Relaxed point defects in Al3PS5Cu2Zn (P-4)

Each is one defect in a periodic cell, named by the atoms that it adds and removes. Nearby atoms may have rearranged, and its site needn't be the most stable one. Unless it was free, the lattice is the bulk crystal's, which may come from another functional.

Cu in place of one P atom (Al24Cu17P7S40Zn8, charge -3, atomic moments summing to 0.4 μB), loosely relaxed in r2SCAN:
96
Lattice="7.5485 7.5485 0 -7.5485 7.5485 0 0 0 15.9485" pbc="T T T"
Al 1.871 2.009 0.034
Al 1.898 5.599 0.015
Al 5.643 5.721 0.009
Al -1.898 9.512 0.007
Al -1.862 2.03 0.09
Al -5.658 5.708 0.052
Cu 0.023 1.759 1.201
S -3.76 5.675 1.314
S 3.778 5.679 1.313
S -3.714 9.47 1.282
S 3.69 9.466 1.287
P -0.033 5.567 1.387
P 0.025 9.429 1.369
P -0.027 13.293 1.446
Al -0.015 3.412 2.649
Cu -3.775 3.774 2.64
Cu 3.775 3.781 2.635
Cu -3.768 7.585 2.613
Cu 3.782 7.589 2.626
Al 0.002 7.49 2.711
Al 0.001 11.352 2.724
Al 0 0.272 2.822
S -1.917 3.773 4.029
S 1.912 3.797 4.012
S 1.891 7.525 4.008
S -1.89 7.564 4.008
S -1.89 11.311 4.017
S 1.892 11.336 4.017
S -5.592 7.496 4.072
S 5.598 7.517 4.089
Al 5.637 9.441 5.245
Cu 1.886 1.898 5.304
Al 1.879 5.634 5.262
Cu -1.874 5.655 5.32
Al -1.867 9.439 5.268
Cu 1.862 9.43 5.31
Al 1.897 13.197 5.303
Cu -1.879 13.179 5.375
S -0.053 1.899 6.581
S -3.792 5.639 6.62
S 3.722 5.649 6.613
S 0.044 5.662 6.613
S -3.72 9.444 6.587
S -0.041 9.45 6.617
S 3.787 9.444 6.595
S 0.053 13.202 6.641
Zn -0.002 0.032 7.938
Zn 0 3.765 7.948
Zn -3.776 7.552 7.941
Zn 0.009 7.55 7.943
Zn 3.778 7.553 7.941
Zn -3.772 11.315 7.979
Zn 0.002 11.324 7.996
Zn 3.786 11.307 7.988
S 1.878 3.742 9.347
S -1.879 7.519 9.301
S 5.667 7.535 9.309
S -5.666 7.619 9.308
S 1.887 7.609 9.31
S -1.869 3.799 9.355
S 1.89 11.3 9.368
S -1.882 11.364 9.365
Cu -5.692 5.714 10.611
Al -1.878 5.68 10.622
Cu 1.861 5.69 10.596
Al 5.674 5.702 10.636
Cu -1.881 9.413 10.63
Al 1.882 9.433 10.649
Al 1.879 1.891 10.663
Cu 5.67 9.421 10.656
S -3.759 5.666 11.854
S -0.023 5.666 11.912
S 3.783 5.664 11.855
S -3.785 9.455 11.916
S 0.018 9.475 11.934
S 3.74 9.455 11.921
S -0.025 13.25 11.933
S 0.024 1.935 11.953
Al -3.773 7.53 13.168
Al 3.768 7.528 13.173
Al -0.003 7.558 13.189
Al -0.005 0.047 13.263
Cu -3.693 11.371 13.259
Cu -0.001 11.369 13.312
Cu 3.69 11.362 13.261
Cu -0.001 3.822 13.391
S -1.983 3.829 14.54
S 1.981 3.853 14.538
P -5.611 7.557 14.54
P 5.604 7.622 14.547
P 1.876 7.534 14.56
P -1.883 7.594 14.555
S -1.867 11.375 14.645
S 1.864 11.392 14.648
Al -1.918 5.617 15.915
Al 1.908 9.496 15.912

Cu in place of one Al atom (Al23Cu17P8S40Zn8, charge -2), loosely relaxed in r2SCAN:
96
Lattice="7.5485 7.5485 0 -7.5485 7.5485 0 0 0 15.9485" pbc="T T T"
Al -1.865 1.928 0.065
Al -1.98 9.473 0.073
S -3.77 5.644 1.312
S 3.775 5.657 1.311
S -3.783 9.441 1.331
S 3.765 9.443 1.317
P 0.063 1.888 1.353
P -0.022 5.655 1.373
P 0.034 9.44 1.373
P -0.033 13.203 1.375
Cu -3.766 3.772 2.645
Cu 3.778 7.546 2.624
Cu -3.74 7.568 2.604
Cu -3.733 11.3 2.617
Al -0.007 0.044 2.713
Al -0.008 3.727 2.718
Al 0 7.544 2.741
Al 0.001 11.324 2.751
S -1.896 3.762 4.027
S 1.903 3.801 3.995
S -5.641 7.52 3.994
S 1.901 7.523 4.015
S -1.884 7.56 4.029
S 5.647 7.562 4.02
S -1.882 11.315 4.032
S 1.902 11.344 4.017
Al -1.878 1.888 5.286
Cu 1.862 1.888 5.289
Al 1.876 5.644 5.285
Cu -1.859 5.658 5.336
Al -1.869 9.439 5.287
Cu 1.859 9.434 5.316
Cu -1.857 13.217 5.337
Al 1.873 13.22 5.284
S -0.036 1.9 6.614
S -3.809 5.659 6.584
S 0.049 5.653 6.63
S 3.742 5.652 6.587
S -3.747 9.441 6.569
S -0.039 9.442 6.629
S 3.801 9.442 6.582
S 0.05 13.211 6.634
Zn 3.776 7.548 7.946
Zn -3.781 7.556 7.945
Zn 0.014 0.016 7.973
Zn -3.774 3.776 7.973
Zn 0.006 3.771 8.003
Zn 3.764 3.765 7.974
Zn 0 7.548 7.974
Zn -0.001 11.325 8.001
S -1.898 7.511 9.313
S 5.662 7.511 9.311
S -5.652 7.598 9.33
S 1.894 7.595 9.319
S 1.891 3.74 9.375
S -1.891 3.804 9.36
S 1.892 11.292 9.365
S -1.898 11.352 9.358
Cu -5.662 5.688 10.643
Al -1.893 5.679 10.649
Cu 1.888 5.691 10.64
Al 5.661 5.678 10.647
Cu -1.902 9.41 10.641
Cu 5.674 9.408 10.642
Al -5.66 9.426 10.685
Al 1.89 9.424 10.657
S 0.016 1.902 11.95
S -3.751 5.647 11.927
S -0.028 5.661 11.922
S 3.8 5.664 11.921
S -3.792 9.45 11.947
S 3.759 9.447 11.93
S 0.016 9.452 11.929
S -0.027 13.191 11.928
Al -7.497 7.537 13.233
Al -3.825 7.541 13.227
Al 3.779 7.549 13.201
Al -0.011 7.55 13.204
Cu -3.775 3.776 13.318
Cu 3.75 3.806 13.338
Cu -0.003 11.323 13.338
Cu 0.022 3.807 13.354
S -1.9 3.755 14.637
S 1.893 3.789 14.618
P 1.887 7.529 14.571
P -5.658 7.551 14.598
P -1.9 7.576 14.575
P 5.664 7.577 14.572
S -1.893 11.3 14.64
S 1.894 11.329 14.639
Al -1.933 5.625 15.927
Al 1.918 5.561 15.917
Al 5.606 5.622 15.923
Al -5.634 5.664 15.932
Cu -5.667 9.417 15.93
Al 1.938 9.467 15.93

Cu in place of one Al atom (Al23Cu17P8S40Zn8, charge -1, atomic moments summing to 0.9 μB), relaxed in r2SCAN:
96
Lattice="7.5485 7.5485 0 -7.5485 7.5485 0 0 0 15.9485" pbc="T T T"
Al -1.864 1.924 0.053
Al -1.941 9.465 0.054
S 3.775 5.643 1.314
S -3.771 5.66 1.306
S -3.769 9.448 1.327
S 3.77 9.451 1.318
P 0.062 1.901 1.353
P -0.032 5.646 1.378
P 0.041 9.44 1.382
P -0.031 13.215 1.374
Cu -3.773 3.784 2.633
Cu 3.776 7.547 2.604
Cu -3.755 7.568 2.599
Cu -3.736 11.298 2.617
Al -0.013 0.048 2.718
Al -0.013 3.732 2.737
Al 0.011 7.54 2.742
Al 0.006 11.333 2.752
S -1.906 3.767 4.024
S 1.903 3.8 4.002
S -5.65 7.523 4.001
S 1.907 7.525 4.012
S -1.887 7.575 4.016
S 5.641 7.569 4.012
S -1.878 11.311 4.032
S 1.901 11.349 4.016
Al -1.883 1.892 5.294
Cu 1.86 1.889 5.301
Cu -1.863 5.67 5.33
Al 1.876 5.65 5.295
Al -1.874 9.442 5.309
Cu 1.862 9.436 5.316
Cu -1.86 13.223 5.332
Al 1.872 13.218 5.3
S -0.041 1.897 6.615
S -3.805 5.659 6.585
S 0.042 5.658 6.625
S 3.745 5.653 6.584
S -3.753 9.443 6.578
S -0.035 9.441 6.626
S 3.799 9.442 6.583
S 0.042 13.212 6.633
Zn 3.775 7.548 7.947
Zn -3.78 7.553 7.949
Zn 0.006 0.014 7.98
Zn -3.775 3.775 7.977
Zn 0.002 3.772 8
Zn 3.764 3.769 7.979
Zn -0.001 7.549 7.978
Zn 0 11.324 8.002
S -1.896 7.509 9.318
S 5.656 7.508 9.319
S -5.654 7.595 9.33
S 1.893 7.592 9.322
S 1.887 3.743 9.372
S -1.891 3.798 9.36
S -1.897 11.347 9.358
S 1.892 11.295 9.366
Cu -5.665 5.688 10.643
Al -1.895 5.671 10.643
Cu 1.887 5.693 10.636
Al 5.662 5.67 10.644
Cu -1.896 9.409 10.643
Cu 5.67 9.407 10.644
Al -5.661 9.426 10.674
Al 1.887 9.426 10.652
S 0.016 1.907 11.947
S -3.751 5.641 11.925
S -0.025 5.65 11.925
S 3.793 5.654 11.927
S -3.791 9.449 11.944
S 0.019 9.447 11.938
S 3.754 9.444 11.932
S -0.028 13.189 11.933
Al -7.507 7.54 13.218
Al -3.818 7.536 13.209
Al -0.005 7.544 13.2
Al 3.783 7.548 13.196
Cu 3.737 3.81 13.337
Cu -0.003 11.322 13.337
Cu 3.774 11.321 13.31
Cu 0.032 3.816 13.36
S -1.9 3.756 14.636
S 1.892 3.765 14.633
P -5.656 7.548 14.585
P 1.894 7.519 14.573
P -1.898 7.575 14.567
P 5.666 7.569 14.575
S -1.901 11.295 14.639
S 1.897 11.326 14.635
Al -1.925 5.629 15.915
Al 1.904 5.565 15.934
Al 5.617 5.621 15.922
Al -5.645 5.657 15.927
Cu -5.624 9.412 15.946
Al 1.937 9.465 15.929

Zn in place of one S atom (Al24Cu16P8S39Zn9, charge -2), loosely relaxed in r2SCAN:
96
Lattice="7.5485 7.5485 0 -7.5485 7.5485 0 0 0 15.9485" pbc="T T T"
Al -1.872 1.923 0.001
Al 1.899 1.93 0.024
Al -5.599 5.631 0.038
Al -1.871 9.458 0.001
Al -1.814 5.585 0.068
Al 1.924 5.584 0.125
S -3.724 5.655 1.31
S 3.853 5.655 1.334
S -3.727 9.373 1.25
S 3.789 9.429 1.286
P -0.004 1.967 1.376
P 0.053 9.433 1.369
P 0.011 13.234 1.39
P 0.048 5.536 1.55
Cu -3.386 11.253 2.469
Cu 3.717 11.312 2.592
Cu -3.713 7.542 2.655
Cu 3.785 7.558 2.655
Al 0.022 0.094 2.757
Al 0.052 7.532 2.771
Al 0.074 11.331 2.756
Al 0.074 3.652 3.261
Zn 2.447 3.521 3.997
S -5.602 7.423 3.998
S -1.86 7.591 4.034
S 1.925 7.63 4.024
S 5.657 7.593 4.023
S -1.753 11.344 4.041
S 1.934 11.323 4.032
S -2.09 3.818 4.051
Cu 0.938 1.817 4.687
Al 1.676 5.591 5.091
Al -1.844 1.954 5.278
Al -1.867 9.466 5.311
Al 1.878 13.171 5.328
Cu -1.878 5.681 5.387
Cu 5.615 5.702 5.368
Cu 1.882 9.464 5.387
S 3.652 5.695 6.547
S -3.756 9.481 6.53
S -3.827 5.679 6.647
S 3.825 9.453 6.613
S 0.024 13.214 6.638
S -0.08 1.893 6.725
S -0.005 5.727 6.705
S -0.032 9.461 6.654
Zn 3.78 3.819 7.885
Zn 3.779 7.529 7.917
Zn -3.767 7.632 7.926
Zn -3.747 3.771 7.989
Zn 0.022 3.839 8.011
Zn -0.006 7.588 8.024
Zn -0.001 11.336 8.009
Zn -0.001 15.082 8.018
S -5.638 7.6 9.344
S 1.911 7.608 9.347
S -1.876 3.809 9.402
S 1.927 3.751 9.369
S -1.912 7.545 9.365
S 5.646 7.507 9.359
S 1.901 11.3 9.382
S -1.905 11.354 9.363
Cu -5.639 5.695 10.643
Cu 1.907 5.69 10.63
Al 5.659 5.663 10.649
Al -1.889 5.69 10.652
Al -5.636 9.439 10.652
Cu -1.879 9.447 10.674
Al 1.908 9.432 10.659
Cu 5.671 9.412 10.668
S 0.046 1.908 11.948
S -0.003 5.636 11.922
S 3.799 5.635 11.946
S -0.008 13.192 11.93
S -3.745 5.653 11.957
S -3.784 9.447 11.974
S 0.045 9.445 11.96
S 3.76 9.445 11.969
Al -7.525 7.545 13.19
Al -3.736 7.54 13.229
Al 0.036 7.522 13.194
Al 3.781 7.527 13.204
Cu -3.763 3.782 13.337
Cu 0.03 3.782 13.347
Cu -3.764 11.326 13.337
Cu 0.021 11.328 13.334
S -1.875 3.775 14.63
P -5.641 7.531 14.582
P -1.826 7.523 14.591
P 1.906 7.479 14.604
P 5.677 7.564 14.551
S -1.869 11.308 14.633
S 1.906 11.337 14.649
S 1.919 3.795 14.664
Al 1.952 9.451 15.928
Al -1.886 13.175 15.939

Zn in place of one S atom (Al24Cu16P8S39Zn9, charge -4), loosely relaxed in r2SCAN:
96
Lattice="7.5485 7.5485 0 -7.5485 7.5485 0 0 0 15.9485" pbc="T T T"
Al 1.832 1.918 0.01
Al -5.614 5.674 0.035
Al -1.858 5.662 0.003
Al 1.842 5.633 0.087
Al -1.904 9.823 0.224
Al -1.902 12.82 0.248
S -3.74 5.651 1.289
S -3.874 9.309 1.307
S 3.788 9.472 1.27
P -0.029 2.046 1.385
S 3.695 5.768 1.356
P 0.112 9.376 1.356
P 0.073 13.363 1.411
P -0.028 5.563 1.485
Cu -2.852 11.297 2.024
Cu 3.601 11.336 2.621
Al -0.221 11.352 2.556
Cu -3.759 7.48 2.702
Cu 3.754 7.649 2.684
Al 0.062 0.204 2.806
Al 0.069 7.513 2.756
Al 0.101 3.764 3.284
Zn 2.79 3.394 3.82
S -2.137 3.833 3.997
S -1.856 7.58 4.035
S 5.656 7.588 4.02
S 1.745 11.312 3.954
S -5.597 7.43 4.082
S 1.91 7.603 4.06
S -1.829 11.321 4.164
Cu 1.014 1.96 4.654
Al 1.609 5.45 4.902
Al -1.745 1.984 5.196
Al 1.829 13.105 5.286
Cu -1.898 5.655 5.382
Cu 5.584 5.724 5.399
Al -1.841 9.419 5.358
Cu 1.9 9.504 5.356
S 3.579 5.639 6.503
S -3.866 5.629 6.624
S -3.714 9.414 6.603
S 3.873 9.44 6.553
S -0.041 1.884 6.718
S 0.008 5.648 6.66
S 0.003 9.414 6.681
S 0.002 13.192 6.651
Zn 3.75 7.505 7.827
Zn 3.759 3.803 7.878
Zn -3.781 7.55 7.94
Zn 3.785 11.275 7.95
Zn -0.007 3.804 8.019
Zn 0.009 7.502 7.999
Zn -0.008 11.31 8.009
Zn -0.011 15.072 8.004
S -1.905 7.497 9.348
S 5.611 7.495 9.313
S -5.658 7.582 9.346
S 1.919 7.586 9.324
S 1.9 3.739 9.383
S -1.909 3.795 9.402
S 1.904 11.278 9.381
S -1.918 11.352 9.353
Cu -5.634 5.675 10.64
Cu 1.867 5.687 10.635
Al 5.64 5.667 10.632
Cu -1.901 9.417 10.633
Al -1.903 5.669 10.668
Al -5.671 9.419 10.659
Al 1.906 9.399 10.652
Cu 5.647 9.382 10.652
S -0.034 5.667 11.948
S 3.781 5.657 11.918
S 0.026 9.435 11.908
S -3.803 9.45 11.932
S -0.023 13.224 11.891
S 0.008 1.896 11.951
S -3.753 5.678 11.967
S 3.75 9.434 11.968
Al 3.803 7.52 13.239
Al 7.493 7.535 13.232
Al -0.044 7.568 13.239
Cu 0.069 11.334 13.235
Cu -3.786 3.785 13.326
Cu 0.012 3.783 13.348
Cu 3.748 3.784 13.285
Al -3.734 7.581 13.25
P -5.671 7.544 14.543
S -1.849 11.326 14.459
S -1.9 3.791 14.61
P 1.879 7.504 14.561
P 5.644 7.469 14.641
S 1.886 11.356 14.646
S 1.912 3.802 14.652
P -1.884 7.675 14.656
Al -1.877 1.91 15.926
Al 1.959 9.447 15.916

Zn in place of one S atom (Al24Cu16P8S39Zn9, charge -1, atomic moments summing to 0.4 μB), loosely relaxed in r2SCAN:
96
Lattice="7.5485 7.5485 0 -7.5485 7.5485 0 0 0 15.9485" pbc="T T T"
Al -5.608 5.611 0.034
Al -1.887 9.438 0.026
Al -1.841 5.568 0.076
Al 1.922 5.569 0.112
P -0.049 1.816 1.26
S -3.741 5.65 1.322
S 3.846 5.673 1.322
S -3.761 9.383 1.283
S 3.758 9.425 1.289
P 0.034 9.378 1.407
P -0.008 13.167 1.378
P 0.043 5.494 1.56
Cu -3.444 11.283 2.46
Cu 3.699 11.309 2.602
Cu -3.728 7.531 2.655
Cu 3.772 7.561 2.661
Al 7.538 7.555 2.725
Al 0.049 7.483 2.824
Al 0.032 11.292 2.774
Al -0.036 3.44 2.974
S -2.059 3.78 4.018
Zn 2.265 3.79 3.958
S -5.638 7.494 3.977
S -1.879 7.584 4.043
S 5.65 7.589 4.017
S -1.824 11.342 4.049
S 1.908 11.354 4.035
S 1.942 7.618 4.064
Cu 0.964 1.919 4.65
Al -1.898 1.939 5.299
Al -5.655 5.669 5.32
Al -1.88 9.463 5.329
Cu -1.82 5.655 5.354
Al 2.01 5.706 5.357
Cu 5.702 5.714 5.363
Cu 1.867 9.488 5.377
S -3.787 9.514 6.513
S -3.783 5.693 6.602
S 3.797 9.475 6.634
S -0.085 1.919 6.668
S 0.082 5.719 6.655
S 3.849 5.768 6.719
S -0.04 9.471 6.653
S 0.067 13.235 6.652
Zn -3.768 7.645 7.891
Zn -3.733 11.342 7.946
Zn 0.023 0.025 8.007
Zn -3.756 3.815 7.993
Zn 0.034 3.841 7.997
Zn 0.003 7.582 8.006
Zn 3.824 7.631 8.047
Zn 0.016 11.345 8.016
S -1.908 7.541 9.331
S -5.618 7.611 9.333
S -1.867 3.817 9.379
S 1.93 3.753 9.366
S 5.711 7.547 9.405
S 1.901 7.617 9.363
S -1.869 11.348 9.389
S 1.907 11.313 9.391
Cu -5.64 5.714 10.643
Al -1.882 5.694 10.637
Cu 1.896 5.689 10.632
Cu -1.863 1.914 10.697
Al -5.626 9.441 10.655
Cu -1.866 9.415 10.672
Al 1.896 9.446 10.672
Al -1.871 13.218 10.658
S -3.737 5.64 11.941
S -0.01 5.643 11.93
S 3.797 5.616 11.928
S 0.003 13.182 11.944
S 0.065 1.917 11.964
S -3.77 9.434 11.971
S 0.037 9.446 11.974
S 3.757 9.441 11.969
Al -7.526 7.543 13.183
Al -3.736 7.521 13.214
Al 0.022 7.524 13.206
Al 3.756 7.506 13.178
Cu -3.77 3.778 13.33
Cu -3.763 11.312 13.33
Cu 0.011 11.325 13.349
Cu 0.022 3.79 13.352
P 5.651 7.537 14.519
S -1.884 3.765 14.634
P -5.637 7.505 14.567
P -1.844 7.512 14.611
P 1.895 7.469 14.609
S -1.882 11.281 14.644
S 1.916 3.78 14.662
S 1.902 11.318 14.655
Al -5.633 9.447 15.932
Al 1.916 9.437 15.936
Al 5.594 9.435 15.899
Al -1.897 13.163 15.915

Zn in place of one S atom (Al24Cu16P8S39Zn9, charge -3, atomic moments summing to 0.5 μB), loosely relaxed in r2SCAN:
96
Lattice="7.5485 7.5485 0 -7.5485 7.5485 0 0 0 15.9485" pbc="T T T"
Al -5.607 5.638 0.025
Al -1.862 5.625 0.033
Al 1.862 5.607 0.096
Al -1.932 9.806 0.237
Al -1.946 12.747 0.238
P -0.085 1.888 1.284
S -3.745 5.628 1.31
S -3.893 9.276 1.306
S 3.758 9.456 1.279
S 3.694 5.764 1.384
P 0.083 9.346 1.387
P 0.047 13.259 1.377
P -0.001 5.507 1.534
Cu -2.992 11.265 2.056
Al -0.162 11.311 2.624
Cu 3.639 11.314 2.635
Al 0.019 0.071 2.733
Cu -3.769 7.456 2.701
Cu 3.739 7.647 2.705
Al 0.062 7.488 2.793
Al 0.016 3.533 3.02
Zn 2.579 3.753 3.724
S -2.08 3.78 4.004
S -5.645 7.494 4.035
S -1.875 7.58 4.039
S 5.655 7.587 4.02
S 1.786 11.351 3.977
S 1.906 7.666 4.092
S -1.865 11.33 4.117
Cu 1.112 2.048 4.596
Al 1.95 5.625 5.162
Al -1.881 1.942 5.267
Al -1.886 9.444 5.341
Al 1.849 13.171 5.284
Cu -1.851 5.644 5.351
Cu 5.656 5.715 5.384
Cu 1.86 9.553 5.38
S -0.046 1.929 6.607
S -3.826 5.669 6.591
S 0.081 5.658 6.604
S -3.781 9.481 6.555
S 3.809 9.472 6.615
S 3.755 5.728 6.663
S -0.044 9.447 6.668
S 0.039 13.218 6.654
Zn 3.785 3.797 7.94
Zn -3.78 7.608 7.9
Zn 0.011 0.038 7.956
Zn -3.762 3.801 7.979
Zn 0.022 3.816 7.984
Zn 0.006 7.517 7.959
Zn 3.795 7.59 7.981
Zn -0.003 11.33 8.014
S -1.903 7.507 9.314
S 5.686 7.541 9.35
S -5.648 7.599 9.317
S 1.891 7.599 9.333
S 1.9 3.733 9.38
S -1.878 3.808 9.376
S 1.901 11.291 9.387
S -1.894 11.354 9.377
Cu -5.632 5.703 10.629
Cu 1.851 5.685 10.625
Al 5.654 5.68 10.641
Cu -1.892 9.405 10.638
Cu -1.886 1.887 10.68
Al -1.896 5.681 10.65
Al -5.666 9.412 10.667
Al 1.898 9.413 10.668
S 3.77 5.643 11.894
S -0.038 5.661 11.948
S -3.795 9.426 11.937
S 0.023 9.427 11.925
S -0.009 13.211 11.894
S 0.023 1.896 11.973
S -3.747 5.665 11.952
S 3.75 9.427 11.974
Al 3.787 7.495 13.222
Al 7.486 7.519 13.229
Al -0.05 7.553 13.247
Cu 0.064 11.33 13.241
Cu -3.78 3.782 13.327
Cu 3.735 3.774 13.266
Al -3.724 7.551 13.255
Cu 0.011 3.784 13.352
S -1.864 11.279 14.445
P -5.673 7.509 14.539
S -1.897 3.768 14.625
P 5.622 7.415 14.625
P 1.871 7.478 14.572
S 1.887 11.324 14.646
S 1.91 3.786 14.661
P -1.879 7.642 14.684
Al 1.849 1.882 15.93
Al 1.924 9.424 15.926
Al 5.587 9.4 15.876

Zn in place of one P atom (Al24Cu16P7S40Zn9, charge +1), loosely relaxed in r2SCAN:
96
Lattice="7.5485 7.5485 0 -7.5485 7.5485 0 0 0 15.9485" pbc="T T T"
Al -1.88 9.492 0.039
Al 1.913 5.637 0.063
Al -5.632 5.651 0.058
Zn -0.122 1.953 1.176
S 3.792 9.468 1.227
S -3.753 5.666 1.32
S 3.791 5.679 1.324
S -3.811 9.472 1.299
P -0.022 5.478 1.43
P 0.042 9.449 1.404
P -0.014 13.394 1.427
Cu -3.737 7.562 2.61
Cu 3.769 7.608 2.595
Cu 3.764 11.308 2.611
Cu -3.733 11.352 2.638
Al 0.016 7.491 2.764
Al 0.018 11.402 2.769
Al 0.115 0.186 2.996
Al 0.12 3.624 3.04
S -1.91 3.735 4.024
S 1.928 7.54 3.997
S -1.888 7.571 4.002
S 5.639 7.621 4.013
S -1.879 11.328 4.01
S 1.924 11.358 4.002
S 2.045 3.825 4.129
S -5.511 7.534 4.111
Al -5.631 5.635 5.348
Cu -1.85 5.66 5.314
Al -1.852 9.45 5.294
Cu 1.862 9.449 5.303
Cu -1.845 13.248 5.307
Cu 1.883 1.9 5.387
Al 1.927 5.721 5.36
Al 5.632 9.448 5.359
S -0.051 1.899 6.631
S -3.76 5.638 6.606
S 0.054 5.665 6.618
S 3.8 5.703 6.609
S 3.764 9.441 6.608
S -3.703 9.454 6.599
S -0.023 9.458 6.607
S 0.051 13.213 6.618
Zn -3.765 7.554 7.943
Zn 0 3.783 8.002
Zn 3.795 3.796 7.967
Zn -0.015 7.569 7.956
Zn 3.773 7.569 7.996
Zn 7.533 7.551 7.98
Zn -0.005 11.328 7.994
Zn 3.769 11.315 8.001
S 1.902 3.757 9.34
S -1.894 7.523 9.314
S 5.654 7.51 9.348
S -5.658 7.605 9.298
S 1.865 7.597 9.316
S -1.891 3.796 9.364
S -1.888 11.338 9.36
S 1.876 11.305 9.359
Al 1.889 1.889 10.615
Cu -5.699 5.71 10.594
Al -1.893 5.679 10.612
Cu 1.865 5.693 10.606
Al 5.642 5.653 10.634
Cu -1.896 9.408 10.64
Al 1.848 9.434 10.629
Cu 5.635 9.417 10.646
S 0.02 1.92 11.909
S 3.751 5.583 11.904
S -3.783 5.656 11.864
S -0.032 5.682 11.908
S -3.801 9.444 11.938
S 3.71 9.432 11.915
S -0.003 9.474 11.949
S -0.031 13.186 11.912
Al -3.752 7.514 13.139
Al 3.692 7.497 13.114
Al 7.502 7.556 13.119
Al -0.027 7.564 13.183
Cu 3.614 11.336 13.225
Cu -0.065 3.804 13.256
Cu -0.045 11.344 13.326
Cu -3.789 11.281 13.35
P 5.586 7.541 14.444
S -2.01 3.872 14.453
P -5.677 7.492 14.505
S 1.816 3.854 14.573
P 1.854 7.514 14.577
P -1.901 7.578 14.595
S -1.905 11.347 14.684
S 1.831 11.372 14.66
Al -5.278 9.495 15.569
Al 5.532 9.529 15.664
Al -1.927 5.594 15.923
Al 5.627 5.711 15.941
Al 1.916 9.479 15.913

Zn in place of one P atom (Al24Cu16P7S40Zn9, charge -1), loosely relaxed in r2SCAN:
96
Lattice="7.5485 7.5485 0 -7.5485 7.5485 0 0 0 15.9485" pbc="T T T"
Al 1.915 5.56 0.01
Al -5.635 5.698 0.031
Al -1.867 9.49 -0.001
Zn 0.017 1.928 1.041
S -3.754 5.657 1.314
S 3.786 5.668 1.311
S -3.69 9.456 1.287
S 3.659 9.454 1.303
P -0.02 5.409 1.411
P 0.024 9.447 1.396
P -0.019 13.454 1.425
Cu -3.749 7.567 2.602
Cu 3.759 7.567 2.62
Cu -3.739 11.324 2.62
Cu 3.762 11.321 2.642
Al 0.003 7.444 2.72
Al 0.002 11.436 2.734
Al 0.008 0.385 2.943
Al 0.011 3.41 2.962
S 1.889 7.514 4.004
S -1.888 7.558 3.998
S -1.885 11.333 4.008
S 1.888 11.369 4.009
S -1.952 3.759 4.078
S 1.974 3.804 4.059
S -5.577 7.542 4.055
S 5.593 7.591 4.07
Cu 1.874 1.899 5.344
Al -5.664 5.672 5.311
Cu -1.87 5.682 5.342
Al 1.889 5.666 5.318
Al -1.857 9.446 5.266
Cu 1.845 9.443 5.286
Al 5.59 9.449 5.35
Cu -1.868 13.218 5.339
S -0.064 1.909 6.607
S -3.801 5.658 6.604
S 0.043 5.658 6.628
S 3.753 5.672 6.606
S -3.711 9.451 6.584
S -0.037 9.461 6.605
S 3.731 9.456 6.624
S 0.043 13.221 6.627
Zn -3.767 7.561 7.945
Zn -0.005 7.569 7.945
Zn 0 0.027 7.957
Zn 0.001 3.772 7.997
Zn 3.765 7.557 7.967
Zn -3.757 11.328 7.975
Zn -0.002 11.333 7.99
Zn 3.751 11.34 8.002
S 1.898 3.747 9.348
S -1.881 7.516 9.306
S 5.662 7.533 9.311
S -5.657 7.616 9.304
S 1.87 7.6 9.313
S -1.892 3.798 9.354
S 1.868 11.307 9.375
S -1.879 11.358 9.361
Cu -5.685 5.718 10.612
Al -1.879 5.674 10.619
Cu 1.861 5.689 10.604
Al 5.672 5.693 10.625
Al -5.653 9.437 10.649
Cu -1.871 9.412 10.625
Al 1.869 9.431 10.64
Cu 5.654 9.422 10.651
S 0.024 1.926 11.929
S -0.024 5.644 11.918
S -3.758 5.66 11.863
S 3.784 5.654 11.859
S -3.77 9.447 11.915
S 3.726 9.446 11.92
S 0.016 9.463 11.941
S -0.024 13.228 11.923
Al -3.735 7.525 13.148
Al 3.734 7.52 13.149
Al -0.003 0.034 13.203
Al -0.003 7.541 13.177
Cu -3.662 11.357 13.247
Cu 3.668 11.352 13.249
Cu 0.001 11.355 13.298
Cu 0 3.79 13.358
S -1.989 3.797 14.517
S 1.991 3.832 14.51
P -5.603 7.523 14.498
P 5.599 7.587 14.503
P 1.863 7.504 14.573
P -1.866 7.556 14.575
S -1.85 11.361 14.657
S 1.852 11.378 14.658
Al -5.499 9.505 15.847
Al -1.917 5.567 15.916
Al 5.634 5.713 15.936
Al 1.876 9.477 15.905
Al 5.501 9.514 15.915
